Relaxed structures: Fm-3m Al(110) on Pnma BaH2(100)

6 cells of Al(110) on 2 of BaH2(100), with [001] along [001]; the film is strained by −1.6% and −2.2% in the plane and +2.1% along its normal. The learned potential PET-MAD placed the film on the substrate, for up to three pairs of terminations. DFT then relaxed up to 6 Å on each side of the interface, with the rest of the substrate held and the rest of the film rigid, and the same atoms of each slab alone.

The interface (Al54Ba24H48), relaxed in r2SCAN+rVV10:
126
Lattice="0 7.8268 0 -8.2546 0 0 0 0 46.08" pbc="T T F"
H -5.154 5.334 7.005
H -1.026 5.334 7.005
H -5.153 0.617 7.344
H -1.026 0.617 7.344
Ba -7.216 6.835 7.937
Ba -3.088 6.835 7.937
Ba -5.155 3.038 8.277
Ba -1.028 3.038 8.277
H -7.222 4.38 8.922
H -3.095 4.38 8.922
H -7.22 1.414 9.58
H -3.093 1.414 9.58
H -5.159 6.381 10.057
H -1.032 6.381 10.057
H -5.158 3.36 10.86
H -1.03 3.36 10.86
Ba -7.22 4.818 11.493
Ba -3.093 4.818 11.493
Ba -5.158 0.873 11.575
Ba -1.031 0.873 11.575
H -7.223 7.278 12.254
H -3.095 7.278 12.254
H -7.223 2.487 13.037
H -3.095 2.487 13.037
H -5.159 5.339 13.435
H -1.032 5.339 13.435
H -5.159 0.549 14.218
H -1.032 0.549 14.218
Ba -7.223 6.934 14.855
Ba -3.095 6.934 14.855
Ba -5.159 3.02 14.99
Ba -1.032 3.02 14.99
H -7.223 4.462 15.627
H -3.095 4.462 15.627
H -7.223 1.426 16.41
H -3.095 1.426 16.41
H -5.159 6.401 16.808
H -1.032 6.401 16.808
H -5.159 3.365 17.591
H -1.032 3.365 17.591
Ba -7.223 4.806 18.228
Ba -3.095 4.806 18.228
Ba -5.159 0.893 18.363
Ba -1.032 0.893 18.363
H -7.223 7.278 19
H -3.095 7.278 19
H -7.223 2.487 19.784
H -3.095 2.487 19.784
H -5.159 5.339 20.181
H -1.032 5.339 20.181
H -5.159 0.549 20.965
H -1.032 0.549 20.965
Ba -7.209 6.928 21.599
Ba -3.111 6.928 21.598
Ba -5.16 2.995 21.746
Ba -1.033 3.068 21.694
H -7.204 4.462 22.352
H -3.117 4.462 22.352
H -7.154 1.389 23.151
H -3.169 1.389 23.15
H -1.034 6.376 23.529
H -5.161 6.42 23.675
H -1.034 3.46 24.232
H -5.161 3.367 24.326
Ba -1.035 0.951 24.881
Ba -7.194 4.788 24.998
Ba -3.128 4.788 24.998
Ba -5.162 0.931 25.222
H -7.522 7.22 25.898
H -2.805 7.221 25.898
H -7.517 2.4 25.988
H -2.81 2.399 25.988
Al -7.873 6.933 27.609
Al -2.457 6.933 27.61
Al -7.876 2.701 27.655
Al -2.454 2.701 27.655
Al -5.165 2.975 27.902
Al -5.165 6.642 27.851
Al -1.037 4.822 28.749
Al -6.517 0.891 29.142
Al -3.813 0.891 29.142
Al -1.038 0.893 29.074
Al -6.648 4.821 29.073
Al -3.682 4.821 29.073
Al -7.95 2.874 30.559
Al -5.165 2.885 30.592
Al -2.38 2.874 30.559
Al -5.165 6.742 30.577
Al -7.953 6.755 30.553
Al -2.377 6.755 30.553
Al -6.545 0.9 31.937
Al -3.786 0.9 31.937
Al -1.038 0.902 31.936
Al -6.541 4.816 31.943
Al -3.789 4.816 31.944
Al -1.038 4.815 31.93
Al -7.917 2.858 33.45
Al -5.165 2.858 33.45
Al -2.413 2.858 33.45
Al -7.917 6.771 33.45
Al -5.165 6.771 33.45
Al -2.413 6.771 33.45
Al -6.54 0.9 34.907
Al -3.788 0.9 34.907
Al -1.037 0.9 34.907
Al -6.54 4.814 34.907
Al -3.788 4.814 34.907
Al -1.037 4.814 34.907
Al -7.915 2.858 36.309
Al -5.163 2.858 36.309
Al -2.412 2.858 36.309
Al -7.915 6.772 36.309
Al -5.163 6.772 36.309
Al -2.412 6.772 36.309
Al -6.539 0.901 37.783
Al -3.787 0.901 37.783
Al -1.036 0.901 37.783
Al -6.539 4.814 37.783
Al -3.787 4.814 37.783
Al -1.036 4.814 37.783
Al -7.915 2.859 39.152
Al -5.163 2.859 39.152
Al -2.411 2.859 39.152
Al -7.915 6.772 39.152
Al -5.163 6.772 39.152
Al -2.411 6.772 39.152

The strained slab of Fm-3m Al(110) alone (Al54), relaxed in r2SCAN+rVV10:
54
Lattice="0 7.8268 0 -8.2546 0 0 0 0 25.6" pbc="T T F"
Al -7.92 2.857 7.073
Al -5.168 2.857 7.073
Al -2.417 2.857 7.073
Al -7.92 6.771 7.073
Al -5.168 6.771 7.072
Al -2.417 6.77 7.073
Al -6.544 0.9 8.432
Al -3.793 0.9 8.432
Al -1.041 0.9 8.432
Al -6.544 4.814 8.432
Al -3.792 4.814 8.432
Al -1.041 4.814 8.432
Al -7.92 2.857 9.918
Al -5.168 2.857 9.918
Al -2.417 2.857 9.918
Al -7.92 6.77 9.918
Al -5.168 6.77 9.918
Al -2.417 6.77 9.918
Al -6.544 0.9 11.276
Al -3.792 0.9 11.276
Al -1.041 0.9 11.276
Al -6.544 4.814 11.276
Al -3.792 4.814 11.276
Al -1.041 4.814 11.276
Al -7.92 2.857 12.797
Al -5.168 2.857 12.797
Al -2.417 2.857 12.797
Al -7.92 6.77 12.797
Al -5.168 6.77 12.797
Al -2.417 6.77 12.797
Al -6.543 0.899 14.254
Al -3.792 0.899 14.254
Al -1.04 0.899 14.254
Al -6.543 4.812 14.254
Al -3.792 4.812 14.254
Al -1.04 4.812 14.254
Al -7.918 2.857 15.656
Al -5.167 2.857 15.656
Al -2.415 2.857 15.656
Al -7.918 6.771 15.656
Al -5.167 6.771 15.656
Al -2.415 6.771 15.656
Al -6.542 0.9 17.13
Al -3.791 0.9 17.13
Al -1.039 0.9 17.13
Al -6.542 4.813 17.13
Al -3.791 4.813 17.13
Al -1.039 4.813 17.13
Al -7.918 2.858 18.499
Al -5.166 2.858 18.499
Al -2.415 2.858 18.499
Al -7.918 6.771 18.499
Al -5.166 6.771 18.499
Al -2.415 6.771 18.499
